Relaxed crystal structures

MgNb2Al4 (I4/mmm), relaxed in r2SCAN:
{"group": "I4/mmm", "cell": {"a": 6.779, "c": 5.49}, "sites": [["Mg", "2a", 0, 0, 0], ["Nb", "4d", 0, 0.5, 0.25], ["Al", "8h", 0.2969, 0.2969, 0]]}
